Relaxed structures from a DFT study of a C vacancy near the interface of SiO2 on 4H-SiC(11-20)

They can include metastable forms and reference structures, such as a clean host or a free molecule. Learned potentials proposed many of the starting structures, and made any amorphous part.

A periodic cell (C79H4O57Si106, charge -1, net moment 1 μB), relaxed in r2SCAN:
246
Lattice="10.6618 0 0 0 10.0772 0 0.455 0.5969 26.1351" pbc="T T T"
C 8.115 2.109 0.522
Si 2.815 0.149 0.621
C 2.835 2.072 0.584
C 6.43 9.515 0.614
Si 8.133 0.205 0.715
Si 4.583 5.183 0.721
C 4.564 7.073 0.653
C 10.06 7.215 0.739
Si 6.356 7.619 0.663
Si 1.031 2.629 0.774
Si 6.341 2.72 0.772
C 0.945 4.525 0.78
C 6.349 4.592 0.816
Si 9.932 5.346 0.79
C 1.095 9.507 0.754
Si 1.184 7.663 0.894
Si 9.033 2.724 2.144
Si 5.461 0.145 2.166
Si 0.139 0.165 2.231
Si 3.709 2.664 2.189
C 3.697 4.548 2.238
C 7.284 7.103 2.219
Si 9.061 7.766 2.241
C 3.687 9.612 2.192
C 9.027 9.653 2.229
C 0.132 2.05 2.264
C 5.474 2.034 2.257
C 9.04 4.616 2.271
Si 1.923 5.157 2.295
Si 7.261 5.219 2.313
Si 3.732 7.708 2.251
C 1.995 7.029 2.375
C 2.806 2.055 3.737
C 8.146 2.083 3.722
C 6.371 9.612 3.724
Si 2.815 0.162 3.753
Si 8.143 0.189 3.767
Si 1.024 2.675 3.802
Si 6.364 2.678 3.788
C 1.03 4.557 3.821
C 6.363 4.569 3.814
Si 4.59 5.196 3.786
Si 9.924 5.208 3.816
C 4.628 7.095 3.768
C 9.932 7.11 3.789
Si 1.054 7.714 3.84
Si 6.396 7.728 3.77
C 1.042 9.604 3.767
Si 0.149 0.16 5.324
Si 5.479 0.163 5.292
C 0.14 2.051 5.326
C 5.476 2.057 5.314
Si 3.696 2.68 5.297
Si 9.03 2.689 5.303
C 3.7 4.57 5.316
C 9.033 4.577 5.337
Si 7.257 5.205 5.344
C 7.276 7.101 5.309
Si 3.72 7.72 5.31
Si 9.047 7.729 5.335
C 3.704 9.61 5.289
C 9.029 9.62 5.305
Si 1.926 5.199 5.353
C 1.942 7.096 5.362
Si 2.81 0.164 6.843
C 2.804 2.059 6.828
C 8.136 2.063 6.84
C 4.617 7.101 6.826
C 6.369 9.614 6.833
Si 8.147 0.165 6.856
Si 1.025 2.68 6.873
Si 6.36 2.686 6.861
C 1.034 4.567 6.877
C 6.366 4.576 6.868
Si 4.591 5.207 6.859
Si 9.926 5.207 6.879
C 9.943 7.102 6.867
Si 1.055 7.717 6.913
Si 6.394 7.725 6.854
C 1.036 9.607 6.861
C 5.462 2.064 8.389
C 10.791 2.051 8.402
Si 3.685 2.692 8.374
Si 9.024 2.69 8.395
C 3.695 4.573 8.385
C 9.03 4.58 8.403
Si 1.919 5.209 8.425
Si 7.26 5.213 8.406
C 1.949 7.088 8.431
C 7.307 7.107 8.386
Si 3.713 7.716 8.361
Si 9.102 7.723 8.437
C 3.693 9.613 8.373
C 9.033 9.611 8.393
Si 0.148 10.23 8.418
Si 5.466 10.246 8.379
C 4.648 7.097 9.842
C 2.784 2.076 9.888
C 8.116 2.065 9.924
Si 6.342 2.695 9.937
C 1.012 4.551 9.937
C 6.354 4.578 9.931
Si 4.577 5.216 9.925
Si 9.929 5.222 9.946
Si 6.387 7.732 9.902
C 6.35 9.625 9.915
Si 8.126 10.247 9.924
Si 2.789 10.269 9.915
Si 1.005 2.684 9.953
C 10.023 7.105 9.994
C 1.029 9.637 9.96
Si 1.313 7.726 10.168
Si 3.584 7.789 11.222
Si 3.644 2.694 11.426
C 3.663 4.57 11.45
C 7.265 7.11 11.436
C 3.685 9.668 11.444
C 5.434 2.086 11.473
C 10.749 2.082 11.513
Si 8.986 2.695 11.468
C 9.011 4.577 11.465
Si 1.86 5.226 11.502
Si 7.238 5.215 11.465
Si 9.047 7.729 11.47
C 8.994 9.621 11.463
Si 5.434 10.274 11.45
Si 10.77 10.262 11.479
C 4.527 7.057 12.799
C 2.701 2.042 12.903
Si 0.976 7.718 12.942
Si 6.305 7.746 12.908
C 8.053 2.051 13
Si 6.299 2.704 13.033
C 6.332 4.589 13.018
Si 4.54 5.183 12.977
Si 9.903 5.226 12.992
C 9.863 7.102 13.047
C 0.959 9.628 13.023
C 6.276 9.636 12.981
Si 2.729 10.238 12.968
Si 8.055 10.226 12.987
Si 0.979 2.715 13.069
C 1.021 4.591 13.083
Si 3.784 7.685 14.325
Si 3.526 2.603 14.424
Si 8.934 2.727 14.455
C 8.979 4.608 14.498
Si 7.229 5.309 14.498
C 2.012 7.203 14.486
C 7.172 7.167 14.485
Si 8.939 7.706 14.542
C 3.676 9.525 14.452
C 8.938 9.559 14.479
Si 10.654 10.207 14.523
C 5.314 2.046 14.555
C 10.677 2.025 14.6
C 3.676 4.508 14.584
Si 1.931 5.327 14.595
Si 5.401 10.225 14.561
H 8.444 9.951 15.376
H 2.834 2.088 15.622
O 4.677 7.259 15.681
O 0.906 5.094 15.846
O 3.002 9.484 15.773
O 6.126 9.468 15.836
O 5.429 2.7 15.873
O 6.38 5.018 15.871
Si 9.954 5.325 15.927
O 9.598 6.927 15.886
Si 6.207 7.818 15.948
Si 1.737 8.401 15.923
O 0.505 9.453 15.885
O 8.414 2.334 15.985
O 0.305 2.445 16.004
Si 4.934 4.29 15.978
Si 9.651 2.812 16.948
O 9.557 4.429 17.239
O 1.65 7.596 17.321
O 4.31 4.602 17.431
O 6.844 7.489 17.421
O 9.667 2.07 18.353
Si 1.714 7.769 18.916
Si 7.115 8.122 18.896
Si 4.532 4.247 18.979
O 8.576 8.846 18.958
O 3.299 7.99 19.209
O 5.827 9.083 19.155
O 4.042 2.752 19.273
O 0.608 8.891 19.332
O 6.097 4.326 19.356
O 3.614 10.388 19.634
O 1.378 6.453 19.814
Si 4.371 9.006 19.85
Si 9.291 2.094 19.916
O 3.701 5.244 19.918
Si 9.811 9.181 19.979
O 7.145 7.085 20.135
Si 3.289 1.732 20.242
O 1.708 2.04 20.244
O 7.739 2.441 20.153
O 9.66 0.633 20.45
Si 6.858 3.695 20.639
O 10.133 3.174 20.769
Si 2.428 5.692 20.796
Si 0.967 2.982 21.325
O 7.728 4.868 21.314
O 1.677 4.425 21.443
O 9.715 8.38 21.374
O 4.577 8.636 21.41
Si 7.151 6.349 21.575
O 3.722 1.767 21.797
O 5.797 3.249 21.752
O 2.995 6.611 22.011
O 5.635 6.34 22.158
Si 4.391 7.356 22.38
Si 5.002 2.2 22.665
O 8.086 7.003 22.723
O 1.021 2.281 22.796
Si 8.985 8.343 22.81
O 5.912 0.921 22.98
O 8.002 9.58 23.123
Si 7.202 0.66 23.921
O 8.088 2.023 23.927
O 4.402 7.879 23.904
O 4.538 2.887 24.038
O 10.13 8.267 23.961
O 10.055 3.764 24.051
Si 0.871 3.121 24.171
O 2.236 4.011 24.341
O 7.607 4.558 24.434
Si 8.656 3.297 24.752
Si 3.649 3.656 25.128
Si 3.971 8.34 25.381
Si 10.311 8.966 25.405
O 6.487 10.463 25.378
O 4.332 5.085 25.53
Si 7.781 5.787 25.51
O 7.463 7.411 25.464
O 0.978 9.943 25.524
O 3.881 9.98 25.477
O 9.161 10.105 25.524
O 0.772 2.442 25.64
H 6.029 2.881 25.739
O 9.391 5.642 25.684
O 2.483 7.733 25.708
H 1.927 5.52 26.046

A periodic cell (C79H4O57Si106, charge -1, net moment 1 μB), relaxed in r2SCAN:
246
Lattice="10.6618 0 0 0 10.0772 0 0.455 0.5969 26.1351" pbc="T T T"
C 8.103 2.12 0.521
Si 2.804 0.161 0.622
C 2.822 2.084 0.586
C 6.418 9.525 0.615
Si 8.118 0.217 0.715
Si 4.571 5.194 0.721
C 4.551 7.083 0.656
C 10.048 7.228 0.738
Si 6.343 7.629 0.664
Si 1.018 2.64 0.771
Si 6.329 2.73 0.771
C 0.933 4.537 0.776
C 6.337 4.602 0.815
Si 9.92 5.358 0.787
C 1.084 9.52 0.753
Si 1.174 7.675 0.887
Si 9.02 2.736 2.142
Si 0.125 0.178 2.226
Si 5.447 0.155 2.166
Si 3.696 2.674 2.189
C 3.685 4.558 2.238
C 7.269 7.113 2.22
Si 9.046 7.777 2.237
C 3.673 9.622 2.193
C 9.013 9.664 2.227
C 5.461 2.043 2.256
C 0.119 2.062 2.26
C 9.027 4.627 2.268
Si 1.911 5.169 2.29
Si 7.249 5.229 2.312
Si 3.718 7.718 2.253
C 1.982 7.039 2.367
C 2.794 2.064 3.738
C 8.133 2.094 3.719
C 6.355 9.62 3.723
Si 2.8 0.172 3.753
Si 8.126 0.2 3.763
Si 1.012 2.687 3.798
Si 6.35 2.686 3.788
C 1.019 4.569 3.816
C 6.351 4.577 3.813
Si 4.579 5.204 3.787
Si 9.912 5.219 3.812
C 4.611 7.104 3.773
C 9.914 7.121 3.783
Si 1.036 7.726 3.826
Si 6.378 7.736 3.771
C 1.025 9.616 3.761
Si 0.131 0.176 5.313
Si 5.461 0.168 5.292
C 0.129 2.067 5.322
C 5.464 2.062 5.315
Si 3.685 2.686 5.3
Si 9.018 2.699 5.298
C 3.691 4.577 5.317
C 9.023 4.586 5.332
Si 1.917 5.213 5.345
Si 7.245 5.211 5.343
C 1.92 7.109 5.344
C 7.253 7.107 5.311
Si 3.7 7.727 5.317
Si 9.022 7.739 5.324
C 3.686 9.616 5.291
C 9.01 9.631 5.299
Si 2.794 0.167 6.846
Si 8.121 0.175 6.848
C 2.795 2.061 6.832
C 8.129 2.071 6.838
C 4.587 7.1 6.842
C 1.012 9.627 6.848
C 6.347 9.614 6.832
Si 1.021 2.701 6.866
Si 6.351 2.686 6.864
C 1.033 4.587 6.871
C 6.361 4.575 6.869
Si 4.584 5.205 6.865
Si 9.919 5.218 6.871
C 9.909 7.114 6.856
Si 1.022 7.738 6.879
Si 6.36 7.724 6.857
Si 10.775 0.205 8.387
C 5.461 2.052 8.393
C 10.79 2.096 8.399
Si 3.683 2.679 8.382
Si 9.019 2.703 8.393
C 3.696 4.562 8.388
C 9.041 4.59 8.403
Si 1.927 5.228 8.416
Si 7.26 5.205 8.409
C 1.911 7.115 8.387
C 7.247 7.099 8.396
Si 3.687 7.709 8.394
Si 9.035 7.734 8.409
C 3.675 9.604 8.38
C 9.004 9.624 8.381
Si 5.448 10.232 8.386
C 2.796 2.049 9.903
C 8.126 2.058 9.924
Si 6.346 2.659 9.949
C 6.381 4.551 9.934
Si 4.603 5.172 9.933
Si 9.959 5.227 9.941
C 4.534 7.053 9.917
C 9.96 7.119 9.943
Si 6.314 7.702 9.936
C 6.327 9.589 9.919
C 0.979 9.7 9.91
Si 2.774 10.235 9.929
Si 8.107 10.238 9.926
Si 1.034 2.713 9.962
C 1.073 4.607 9.961
Si 1.09 7.829 9.977
Si 3.7 2.618 11.44
C 7.271 7.091 11.442
Si 3.318 7.489 11.416
C 5.459 1.988 11.483
C 10.778 2.107 11.515
Si 9.009 2.698 11.464
C 3.798 4.441 11.466
C 9.052 4.584 11.456
Si 2.116 5.231 11.482
Si 7.268 5.196 11.467
Si 9.05 7.737 11.459
C 3.597 9.524 11.459
C 8.999 9.624 11.457
Si 5.389 10.168 11.459
Si 10.772 10.289 11.481
C 2.742 2.022 12.922
C 4.582 6.989 12.883
Si 6.329 7.707 12.934
C 8.091 2.039 12.998
Si 6.332 2.658 13.035
C 6.399 4.546 13.024
C 1.125 4.651 13.039
Si 4.615 5.126 13.008
Si 9.991 5.244 12.956
C 9.976 7.124 12.984
Si 1.099 7.827 12.979
C 6.286 9.597 12.99
C 0.963 9.685 13.042
Si 2.748 10.221 12.989
Si 8.067 10.215 12.987
Si 1.038 2.745 13.062
Si 3.565 2.58 14.446
Si 8.979 2.743 14.438
Si 3.843 7.66 14.386
C 9.061 4.621 14.468
Si 7.301 5.291 14.49
C 7.257 7.149 14.485
Si 9.024 7.707 14.51
C 3.709 9.507 14.483
C 8.974 9.562 14.476
Si 10.678 10.246 14.537
C 5.355 2.022 14.57
C 10.721 2.061 14.605
C 3.728 4.481 14.6
Si 1.997 5.341 14.596
C 2.056 7.22 14.55
Si 5.434 10.201 14.577
H 8.459 9.917 15.376
H 2.872 2.059 15.641
O 4.754 7.251 15.735
O 0.97 5.063 15.836
O 9.698 6.935 15.847
O 3.055 9.479 15.817
O 6.192 9.452 15.839
O 5.482 2.68 15.884
O 6.451 4.993 15.861
Si 10.025 5.327 15.907
O 0.551 9.491 15.888
O 8.44 2.366 15.965
O 0.329 2.457 16.019
Si 4.999 4.273 15.98
Si 6.29 7.803 15.957
Si 1.77 8.42 15.958
Si 9.666 2.836 16.944
O 9.593 4.455 17.224
O 4.377 4.609 17.428
O 6.935 7.476 17.427
O 1.641 7.618 17.355
O 9.643 2.094 18.35
Si 1.729 7.793 18.946
Si 7.165 8.114 18.905
Si 4.562 4.276 18.983
O 8.61 8.866 18.974
O 5.862 9.055 19.149
O 3.31 8.026 19.223
O 4.01 2.808 19.293
O 6.125 4.318 19.374
O 0.638 8.922 19.372
O 3.708 10.426 19.622
O 1.399 6.471 19.838
Si 9.305 2.117 19.921
O 3.75 5.314 19.896
Si 4.41 9.018 19.851
Si 9.835 9.209 20
O 7.197 7.08 20.146
Si 3.303 1.742 20.244
O 1.712 1.994 20.249
O 7.755 2.44 20.198
O 9.688 0.663 20.463
O 10.166 3.207 20.744
Si 6.871 3.696 20.668
Si 2.469 5.703 20.791
Si 0.992 2.979 21.31
O 7.744 4.865 21.343
O 1.75 4.401 21.405
O 9.724 8.403 21.39
O 4.601 8.648 21.414
Si 7.177 6.352 21.589
O 3.719 1.778 21.803
O 5.795 3.263 21.771
O 3.021 6.612 22.021
O 5.659 6.357 22.166
Si 4.412 7.369 22.385
Si 4.996 2.208 22.674
O 8.109 7.005 22.738
O 1.017 2.3 22.79
Si 8.989 8.356 22.819
O 5.906 0.927 22.983
O 7.994 9.584 23.129
Si 7.195 0.667 23.924
O 8.08 2.032 23.927
O 4.411 7.895 23.909
O 4.527 2.889 24.048
O 10.043 3.775 24.047
O 10.134 8.282 23.968
Si 0.861 3.135 24.166
O 2.226 4.025 24.34
O 7.595 4.566 24.435
Si 8.646 3.307 24.751
Si 3.637 3.668 25.13
Si 3.964 8.353 25.382
Si 10.302 8.982 25.409
O 6.477 10.474 25.379
O 4.321 5.097 25.53
Si 7.769 5.798 25.508
O 7.45 7.422 25.465
O 0.968 9.959 25.524
O 3.872 9.993 25.479
O 9.149 10.118 25.524
O 0.762 2.455 25.635
H 6.016 2.889 25.739
O 9.379 5.654 25.681
O 2.473 7.747 25.7
H 1.914 5.532 26.042

A periodic cell (C79H4O57Si106, charge -1, net moment 1 μB), relaxed in r2SCAN:
246
Lattice="10.6618 0 0 0 10.0772 0 0.455 0.5969 26.1351" pbc="T T T"
C 8.092 2.108 0.514
Si 2.796 0.149 0.618
C 2.813 2.072 0.577
C 6.408 9.513 0.612
Si 8.108 0.205 0.711
Si 4.561 5.182 0.717
C 4.543 7.072 0.655
C 10.041 7.215 0.732
Si 6.334 7.617 0.659
C 1.078 9.507 0.749
Si 1.008 2.626 0.76
Si 6.318 2.718 0.764
C 0.921 4.523 0.765
C 6.326 4.59 0.807
Si 9.909 5.345 0.777
Si 1.168 7.662 0.876
Si 9.009 2.721 2.132
Si 5.437 0.141 2.162
Si 0.116 0.163 2.22
C 0.108 2.046 2.249
C 5.451 2.03 2.249
Si 3.686 2.66 2.183
C 3.674 4.544 2.231
C 7.259 7.1 2.214
Si 3.709 7.704 2.249
Si 9.036 7.763 2.23
C 3.664 9.608 2.189
C 9.004 9.65 2.221
C 9.016 4.612 2.256
Si 1.9 5.153 2.278
Si 7.238 5.215 2.304
C 1.972 7.023 2.355
Si 2.79 0.157 3.748
C 2.783 2.049 3.732
C 8.122 2.078 3.709
C 6.346 9.606 3.719
Si 8.117 0.185 3.756
Si 1.001 2.669 3.787
Si 6.339 2.672 3.78
C 1.006 4.551 3.801
C 6.338 4.562 3.804
Si 4.566 5.19 3.781
Si 9.899 5.202 3.799
C 4.6 7.09 3.771
C 9.903 7.105 3.772
Si 1.025 7.708 3.811
Si 6.367 7.722 3.765
C 1.017 9.598 3.753
Si 0.123 0.155 5.307
Si 5.453 0.155 5.288
C 0.117 2.045 5.311
C 5.453 2.049 5.308
Si 3.674 2.672 5.293
Si 9.006 2.681 5.288
C 3.677 4.563 5.309
C 9.007 4.568 5.317
Si 1.901 5.191 5.328
Si 7.231 5.197 5.334
C 1.908 7.086 5.324
C 7.239 7.093 5.305
Si 3.686 7.711 5.315
Si 9.009 7.722 5.313
C 3.677 9.601 5.288
C 9.002 9.613 5.292
Si 8.117 0.158 6.842
C 2.786 2.047 6.828
C 8.116 2.053 6.827
C 1.011 4.556 6.847
C 4.573 7.09 6.846
C 9.892 7.093 6.842
C 1.009 9.599 6.839
C 6.34 9.604 6.829
Si 2.788 10.229 6.843
Si 1.006 2.669 6.857
Si 6.34 2.674 6.855
C 6.343 4.563 6.858
Si 4.569 5.195 6.858
Si 9.9 5.196 6.854
Si 1.011 7.712 6.853
Si 6.343 7.715 6.851
C 1.909 7.076 8.338
C 10.777 2.041 8.386
C 5.455 2.05 8.39
Si 3.675 2.674 8.379
Si 9.008 2.676 8.379
C 3.684 4.559 8.384
C 9.01 4.565 8.377
Si 1.906 5.188 8.382
Si 7.234 5.199 8.397
C 7.215 7.092 8.394
Si 3.673 7.705 8.401
Si 9.01 7.714 8.393
C 3.673 9.598 8.379
C 9 9.601 8.376
Si 5.448 10.231 8.385
Si 10.781 10.225 8.393
C 2.787 2.046 9.901
C 8.119 2.056 9.919
Si 1.013 2.67 9.937
Si 6.341 2.68 9.941
C 1.019 4.532 9.898
C 6.355 4.572 9.93
Si 4.567 5.208 9.938
Si 9.923 5.193 9.905
C 9.932 7.085 9.901
Si 1.089 7.674 9.925
C 1.008 9.612 9.925
C 6.334 9.604 9.922
Si 2.783 10.23 9.931
Si 8.117 10.233 9.922
C 4.484 7.091 9.971
Si 6.303 7.715 9.951
Si 3.676 2.67 11.435
C 9.048 4.578 11.445
Si 1.955 5.234 11.399
C 7.293 7.103 11.443
Si 9.091 7.732 11.443
C 9.02 9.618 11.45
C 5.454 2.049 11.482
C 10.785 2.081 11.509
Si 9.015 2.69 11.456
C 3.721 4.53 11.456
Si 7.267 5.206 11.459
C 3.657 9.614 11.47
Si 5.425 10.23 11.46
Si 10.801 10.254 11.483
Si 3.391 7.699 11.588
C 2.756 2.055 12.929
Si 10.005 5.252 12.939
C 4.633 7.032 12.929
C 10.098 7.132 12.938
Si 6.374 7.735 12.942
C 8.098 2.048 12.99
Si 6.341 2.688 13.033
C 1.118 4.646 13.029
C 6.391 4.571 13.015
Si 4.602 5.165 12.998
Si 1.323 7.823 13.011
C 6.312 9.627 12.99
C 1.017 9.679 13.044
Si 8.097 10.224 12.982
Si 2.783 10.261 13.008
Si 1.043 2.747 13.056
Si 3.584 2.608 14.448
Si 8.991 2.749 14.427
C 9.067 4.631 14.452
Si 7.316 5.312 14.476
C 7.325 7.17 14.47
Si 3.894 7.678 14.453
Si 9.108 7.709 14.471
C 3.741 9.528 14.511
C 9.02 9.562 14.456
Si 10.717 10.246 14.526
C 5.373 2.046 14.57
C 10.732 2.061 14.595
C 3.744 4.505 14.594
Si 2.015 5.344 14.599
C 2.116 7.216 14.638
Si 5.47 10.227 14.587
H 8.51 9.897 15.366
H 2.891 2.09 15.644
O 0.981 5.031 15.821
O 6.468 5.025 15.849
O 9.756 6.938 15.82
O 4.835 7.282 15.775
O 3.085 9.499 15.847
O 6.257 9.482 15.835
O 5.499 2.711 15.883
Si 10.042 5.322 15.891
O 0.581 9.505 15.89
O 0.338 2.448 16.013
O 8.448 2.372 15.952
Si 5.017 4.305 15.975
Si 6.375 7.834 15.957
Si 1.798 8.434 15.997
Si 9.676 2.833 16.935
O 9.603 4.454 17.209
O 4.392 4.637 17.422
O 7.02 7.502 17.422
O 1.641 7.649 17.399
O 9.654 2.091 18.341
Si 7.206 8.128 18.91
Si 4.565 4.299 18.976
Si 1.737 7.82 18.986
O 8.635 8.905 18.992
O 5.882 9.04 19.146
O 3.999 2.837 19.285
O 3.319 8.048 19.254
O 6.127 4.33 19.372
O 0.663 8.961 19.414
O 3.762 10.45 19.618
Si 9.318 2.136 19.912
O 3.758 5.343 19.885
O 1.401 6.495 19.869
Si 4.436 9.03 19.861
Si 9.852 9.242 20.025
O 7.241 7.083 20.142
Si 3.313 1.755 20.233
O 1.718 1.988 20.237
O 7.765 2.452 20.179
O 9.703 0.695 20.488
O 10.184 3.236 20.717
Si 6.877 3.7 20.66
Si 2.482 5.714 20.797
Si 1.004 2.984 21.294
O 7.754 4.861 21.339
O 1.779 4.396 21.397
O 9.728 8.421 21.402
O 4.625 8.663 21.425
Si 7.197 6.351 21.582
O 3.715 1.795 21.797
O 5.805 3.256 21.762
O 3.04 6.616 22.028
O 5.676 6.362 22.149
Si 4.432 7.374 22.384
Si 4.996 2.211 22.668
O 8.125 6.993 22.739
O 1.008 2.301 22.773
Si 8.987 8.353 22.825
O 5.895 0.924 22.98
O 7.978 9.569 23.134
Si 7.184 0.659 23.922
O 8.073 2.02 23.921
O 4.431 7.887 23.912
O 4.53 2.897 24.04
O 10.034 3.765 24.041
O 10.132 8.274 23.969
Si 0.852 3.126 24.154
O 2.218 4.014 24.331
O 7.584 4.553 24.428
Si 8.637 3.296 24.744
Si 3.629 3.661 25.123
Si 3.962 8.343 25.379
Si 10.295 8.974 25.409
O 6.466 10.467 25.378
O 4.308 5.091 25.526
Si 7.757 5.786 25.5
O 7.438 7.41 25.459
O 0.961 9.948 25.521
O 3.866 9.983 25.475
O 9.14 10.108 25.521
O 0.754 2.441 25.622
H 6.006 2.878 25.733
O 9.368 5.644 25.671
O 2.468 7.738 25.687
H 1.902 5.518 26.03

A periodic cell (C79H4O57Si106), relaxed in r2SCAN:
246
Lattice="10.6618 0 0 0 10.0772 0 0.455 0.5969 26.1351" pbc="T T T"
C 8.111 2.131 0.517
Si 2.811 0.173 0.61
C 2.831 2.095 0.579
C 4.56 7.095 0.65
C 6.427 9.537 0.61
Si 8.127 0.229 0.706
Si 4.578 5.206 0.713
C 10.057 7.239 0.734
Si 6.352 7.641 0.655
C 1.091 9.531 0.744
Si 1.028 2.652 0.766
Si 6.338 2.742 0.764
C 0.941 4.548 0.775
C 6.344 4.614 0.81
Si 9.928 5.37 0.78
Si 1.181 7.687 0.877
Si 9.029 2.748 2.133
Si 0.134 0.191 2.214
Si 5.457 0.169 2.155
Si 3.705 2.688 2.179
C 3.693 4.571 2.235
C 7.28 7.126 2.215
Si 3.728 7.732 2.238
Si 9.056 7.79 2.228
C 3.683 9.636 2.184
C 9.023 9.677 2.222
C 0.128 2.075 2.259
C 5.47 2.057 2.254
C 9.036 4.639 2.266
Si 1.92 5.182 2.285
Si 7.257 5.242 2.303
C 1.992 7.053 2.359
Si 2.81 0.188 3.738
C 2.802 2.08 3.734
C 8.142 2.109 3.718
C 6.367 9.636 3.718
Si 8.137 0.215 3.753
Si 1.02 2.701 3.792
Si 6.359 2.702 3.779
C 1.026 4.583 3.819
C 6.358 4.593 3.811
Si 4.586 5.22 3.777
Si 9.919 5.233 3.806
C 4.624 7.119 3.76
C 9.928 7.135 3.78
Si 1.048 7.74 3.811
Si 6.392 7.752 3.758
C 1.037 9.63 3.754
Si 0.143 0.192 5.299
Si 5.476 0.187 5.279
C 0.136 2.082 5.324
C 5.472 2.081 5.312
Si 3.692 2.705 5.288
Si 9.025 2.715 5.292
C 3.696 4.595 5.316
C 9.028 4.602 5.335
Si 1.921 5.226 5.343
Si 7.252 5.228 5.336
C 1.938 7.122 5.332
C 7.272 7.125 5.303
Si 3.717 7.746 5.291
Si 9.039 7.755 5.315
C 3.7 9.634 5.281
C 9.024 9.647 5.295
Si 2.807 0.192 6.823
Si 8.14 0.193 6.839
C 2.799 2.086 6.827
C 8.134 2.089 6.839
C 4.619 7.122 6.814
Si 6.393 7.748 6.84
Si 1.043 7.752 6.85
C 1.029 9.643 6.839
C 6.366 9.636 6.826
Si 1.022 2.714 6.864
Si 6.356 2.707 6.855
C 1.029 4.599 6.886
C 6.362 4.598 6.87
Si 4.588 5.228 6.853
Si 9.917 5.232 6.872
C 9.934 7.128 6.855
C 1.955 7.12 8.347
Si 3.724 7.743 8.33
Si 10.796 0.209 8.377
C 5.458 2.081 8.389
C 10.791 2.107 8.41
Si 3.683 2.713 8.368
Si 9.013 2.716 8.393
C 3.689 4.595 8.39
C 9.026 4.607 8.413
Si 1.92 5.233 8.427
Si 7.249 5.229 8.408
C 7.295 7.125 8.388
Si 9.086 7.752 8.412
C 3.691 9.636 8.362
C 9.029 9.638 8.38
Si 5.467 10.265 8.368
C 4.615 7.109 9.845
C 2.782 2.099 9.894
C 8.11 2.07 9.924
Si 6.332 2.7 9.939
C 6.339 4.586 9.941
Si 4.558 5.223 9.935
Si 6.379 7.74 9.906
Si 1.231 7.816 9.92
C 6.345 9.631 9.912
C 1.023 9.68 9.902
Si 2.793 10.295 9.896
Si 8.123 10.251 9.915
Si 1.011 2.718 9.974
C 1.032 4.632 10.002
Si 9.926 5.236 9.956
C 10.033 7.13 9.976
Si 3.593 7.785 11.247
Si 3.628 2.697 11.444
C 7.272 7.098 11.434
C 3.672 9.649 11.426
Si 5.43 10.266 11.447
C 5.418 2.086 11.479
C 10.756 2.054 11.519
Si 8.984 2.673 11.469
C 3.631 4.602 11.484
C 9.012 4.561 11.469
Si 7.234 5.201 11.474
Si 9.058 7.72 11.475
C 8.996 9.606 11.453
Si 10.776 10.226 11.459
Si 1.823 5.24 11.66
C 4.536 7.042 12.818
C 2.701 1.998 12.916
Si 6.318 7.724 12.918
C 8.049 2.019 12.994
Si 6.297 2.678 13.042
C 6.333 4.564 13.026
Si 4.546 5.165 13.009
Si 9.888 5.161 13.02
C 9.893 7.041 13.037
Si 1.046 7.521 13.02
C 1 9.48 12.954
C 6.271 9.614 12.977
Si 2.74 10.188 12.97
Si 8.054 10.197 12.98
Si 0.976 2.65 13.094
C 1.004 4.512 13.164
Si 3.535 2.557 14.441
Si 3.806 7.646 14.368
Si 8.934 2.66 14.459
C 8.976 4.545 14.518
Si 7.233 5.263 14.514
C 7.189 7.123 14.485
Si 8.956 7.647 14.543
C 3.68 9.484 14.47
C 8.946 9.497 14.454
Si 10.669 10.106 14.483
C 10.678 1.933 14.587
C 5.323 2.009 14.568
C 3.689 4.46 14.607
C 2.045 7.127 14.57
Si 5.41 10.19 14.573
Si 1.947 5.25 14.678
H 8.486 9.901 15.364
H 2.837 2.043 15.635
O 4.712 7.223 15.703
O 3.008 9.449 15.794
O 6.154 9.432 15.831
O 5.437 2.654 15.888
O 0.909 5.022 15.912
O 6.389 4.975 15.882
O 9.612 6.86 15.88
O 0.507 9.377 15.854
O 8.415 2.25 15.979
O 0.303 2.345 15.989
Si 4.947 4.244 16.006
Si 9.953 5.253 15.956
Si 6.243 7.785 15.965
Si 1.756 8.354 15.971
Si 9.652 2.718 16.952
O 9.544 4.336 17.244
O 4.309 4.582 17.439
O 6.891 7.455 17.424
O 1.634 7.572 17.368
O 9.676 1.981 18.354
Si 7.138 8.097 18.909
Si 4.526 4.271 19.002
Si 1.706 7.782 18.965
O 8.588 8.84 18.961
O 5.839 9.042 19.138
O 3.285 8.029 19.222
O 3.987 2.804 19.318
O 6.096 4.329 19.357
O 0.606 8.915 19.352
O 3.706 10.421 19.636
Si 9.292 2.076 19.919
O 3.719 5.319 19.903
O 1.372 6.473 19.867
Si 4.394 9.008 19.858
Si 9.805 9.182 20.002
O 7.744 2.447 20.128
O 7.17 7.068 20.15
Si 3.289 1.729 20.267
O 1.696 1.967 20.262
O 9.634 0.625 20.497
Si 6.862 3.691 20.637
O 10.149 3.173 20.735
Si 2.442 5.694 20.813
Si 0.972 2.958 21.315
O 7.734 4.852 21.327
O 1.723 4.384 21.407
O 9.707 8.359 21.381
O 4.594 8.622 21.412
Si 7.162 6.334 21.594
O 5.792 3.236 21.736
O 3.704 1.77 21.826
O 3.005 6.596 22.042
O 5.643 6.327 22.169
Si 4.404 7.348 22.39
Si 4.999 2.205 22.67
O 8.088 6.993 22.745
O 1.002 2.287 22.798
Si 8.979 8.339 22.818
O 5.908 0.924 22.982
O 7.997 9.579 23.127
Si 7.201 0.667 23.917
O 8.084 2.034 23.922
O 4.421 7.891 23.907
O 4.551 2.91 24.041
O 10.048 3.785 24.047
O 10.13 8.277 23.963
Si 0.862 3.136 24.165
O 2.232 4.022 24.333
O 7.599 4.572 24.432
Si 8.65 3.313 24.741
Si 3.647 3.678 25.119
Si 3.972 8.362 25.373
Si 10.308 8.989 25.397
O 6.483 10.482 25.376
O 4.323 5.109 25.527
Si 7.776 5.807 25.5
O 7.46 7.433 25.461
O 0.976 9.965 25.515
O 3.88 10.002 25.471
O 9.157 10.127 25.519
O 0.764 2.463 25.64
H 6.023 2.896 25.737
O 9.386 5.663 25.678
O 2.482 7.756 25.695
H 1.924 5.543 26.04
